Relaxed surfaces of MgGaAl2 (P4/mmm)

Miller indices refer to the conventional cell with roughly a = 4.1 Å, c = 4.1 Å. A slab's termination, or an adsorbate's site, needn't be the most stable one. Unless it was free, the lattice is the bulk crystal's, which may come from another functional.

A (001) slab (8 Al, 4 Ga and 4 Mg atoms), relaxed in r2SCAN+rVV10 with the first 8 atoms held:
16
Lattice="4.0597 0 0 0 4.0597 0 0 0 28.8728" pbc="T T F"
Mg 0 0 11.318
Ga 2.03 2.03 11.318
Al 2.03 0 13.397
Al 0 2.03 13.397
Mg 0 0 15.476
Ga 2.03 2.03 15.476
Al 2.03 0 17.555
Al 0 2.03 17.555
Mg 0 0 6.931
Ga 2.03 2.03 7.277
Al 2.03 0 9.172
Al 0 2.03 9.172
Ga 2.03 2.03 19.644
Mg 0 0 19.664
Al 2.03 0 21.756
Al 0 2.03 21.756

A (112) slab (14 Al, 7 Ga and 7 Mg atoms), relaxed in r2SCAN+rVV10:
28
Lattice="5.7413 0 0 0 7.0888 0 0 0 26.1065" pbc="T T F"
Al 5.632 6.278 7.617
Mg 5.637 1.97 7.803
Ga 2.766 2.334 8.058
Al 1.367 4.443 8.741
Al 4.165 4.441 8.741
Mg 2.77 6.959 9.145
Ga 5.642 0.188 10.03
Al 1.371 2.365 10.519
Al 4.17 2.365 10.52
Mg 5.639 4.785 11.316
Ga 2.769 4.851 11.259
Al 1.383 0.106 12.213
Al 4.158 0.105 12.212
Mg 2.771 2.553 13.053
Ga 5.641 2.553 13.053
Al 1.383 4.999 13.894
Al 4.158 5 13.895
Ga 2.769 0.254 14.848
Mg 5.639 0.32 14.791
Al 1.371 2.74 15.587
Al 4.17 2.741 15.587
Ga 5.642 4.917 16.076
Mg 2.77 5.235 16.961
Al 1.367 0.662 17.366
Al 4.165 0.664 17.365
Ga 2.766 2.771 18.048
Mg 5.637 3.136 18.304
Al 5.632 5.916 18.489

A (111) slab (14 Al, 7 Ga and 7 Mg atoms), relaxed in r2SCAN+rVV10:
28
Lattice="5.7413 0 0 2.8706 5.0526 0 0 0 28.494" pbc="T T F"
Mg 5.741 3.358 6.875
Al 1.435 0.835 7.101
Al 4.306 0.835 7.101
Ga 2.871 3.367 7.114
Al 4.303 4.255 9.441
Al 7.18 4.255 9.441
Mg 2.871 1.728 9.497
Ga 5.741 1.768 9.481
Ga 2.871 0.12 11.847
Mg 5.741 0.129 11.839
Al 4.312 2.657 11.857
Al 7.171 2.657 11.857
Al 1.435 1.055 14.247
Al 4.306 1.055 14.247
Ga 2.871 3.581 14.247
Mg 5.741 3.581 14.247
Ga 5.741 1.99 16.647
Al 4.312 4.505 16.637
Al 7.171 4.505 16.637
Mg 2.871 1.982 16.655
Ga 2.871 0.342 19.013
Mg 5.741 0.383 18.997
Al 4.303 2.908 19.053
Al 7.18 2.908 19.053
Al 1.435 1.276 21.393
Al 4.306 1.276 21.393
Ga 2.871 3.796 21.38
Mg 5.741 3.805 21.619

A (113) slab (18 Al, 9 Ga and 9 Mg atoms), relaxed in r2SCAN+rVV10:
36
Lattice="5.7413 0 0 2.8706 9.5632 0 0 0 24.305" pbc="T T F"
Mg 5.741 6.69 7.088
Al 1.444 1.993 7.242
Al 4.297 1.993 7.242
Ga 2.871 7.068 7.302
Mg 2.871 4.403 8.003
Al 4.337 9.056 8.325
Al 7.146 9.056 8.325
Ga 5.741 4.176 8.43
Al 4.304 6.474 9.645
Al 7.178 6.474 9.645
Mg 5.741 1.644 9.696
Ga 2.871 1.805 9.735
Al 1.457 3.952 10.838
Al 4.284 3.952 10.838
Ga 2.871 8.709 10.879
Mg 5.741 8.734 10.892
Al 1.435 1.419 12.152
Al 4.306 1.419 12.152
Mg 2.871 6.201 12.152
Ga 5.741 6.201 12.152
Ga 2.871 3.693 13.426
Mg 5.741 3.667 13.413
Al 4.284 8.45 13.467
Al 7.199 8.45 13.467
Ga 5.741 1.034 14.57
Mg 2.871 1.195 14.609
Al 4.304 5.927 14.66
Al 7.178 5.927 14.66
Ga 5.741 8.226 15.875
Al 1.405 3.346 15.98
Al 4.337 3.346 15.98
Mg 2.871 7.998 16.302
Ga 2.871 5.333 17.003
Al 1.427 0.846 17.063
Al 4.315 0.846 17.063
Mg 5.741 5.711 17.217

A (001) slab (32 Al, 16 Ga and 16 Mg atoms), relaxed in r2SCAN+rVV10:
64
Lattice="5.7413 0 0 0 11.4826 0 0 0 30.9518" pbc="T T F"
Mg 0 0.179 6.984
Mg 2.871 2.691 6.984
Ga 0 2.935 7.298
Ga 2.871 11.418 7.298
Al 1.457 4.377 9.027
Al 4.284 4.377 9.027
Al 1.414 9.976 9.027
Al 4.328 9.976 9.027
Al 1.435 7.177 9.147
Al 4.306 7.177 9.147
Al 1.435 1.435 9.254
Al 4.306 1.435 9.254
Mg 2.871 2.969 11.24
Mg 0 5.68 11.23
Mg 2.871 8.673 11.23
Mg 0 11.384 11.24
Ga 2.871 0.011 11.267
Ga 0 2.86 11.267
Ga 2.871 5.821 11.309
Ga 0 8.532 11.309
Al 1.435 1.435 13.348
Al 4.306 1.435 13.348
Al 1.434 4.31 13.396
Al 4.308 4.31 13.396
Al 1.435 7.177 13.359
Al 4.306 7.177 13.359
Al 1.437 10.043 13.396
Al 4.304 10.043 13.396
Mg 0 0.021 15.472
Mg 2.871 2.849 15.472
Ga 0 2.873 15.453
Ga 2.871 5.739 15.499
Mg 0 5.763 15.48
Ga 0 8.614 15.499
Mg 2.871 8.591 15.48
Ga 2.871 11.48 15.453
Al 1.435 1.435 17.593
Al 4.306 1.435 17.593
Al 1.437 4.302 17.556
Al 4.304 4.302 17.556
Al 1.435 7.177 17.604
Al 4.306 7.177 17.604
Al 1.434 10.052 17.556
Al 4.308 10.052 17.556
Ga 2.871 0.08 19.643
Ga 0 2.791 19.643
Mg 2.871 2.932 19.722
Mg 0 5.643 19.711
Ga 2.871 5.752 19.685
Ga 0 8.601 19.685
Mg 2.871 8.71 19.711
Mg 0 11.421 19.722
Al 1.435 7.177 21.698
Al 4.306 7.177 21.698
Al 1.435 1.435 21.804
Al 4.306 1.435 21.804
Al 1.414 4.235 21.925
Al 4.328 4.235 21.925
Al 1.457 10.118 21.925
Al 4.284 10.118 21.925
Ga 2.871 5.677 23.654
Ga 0 8.676 23.654
Mg 0 5.921 23.968
Mg 2.871 8.433 23.968
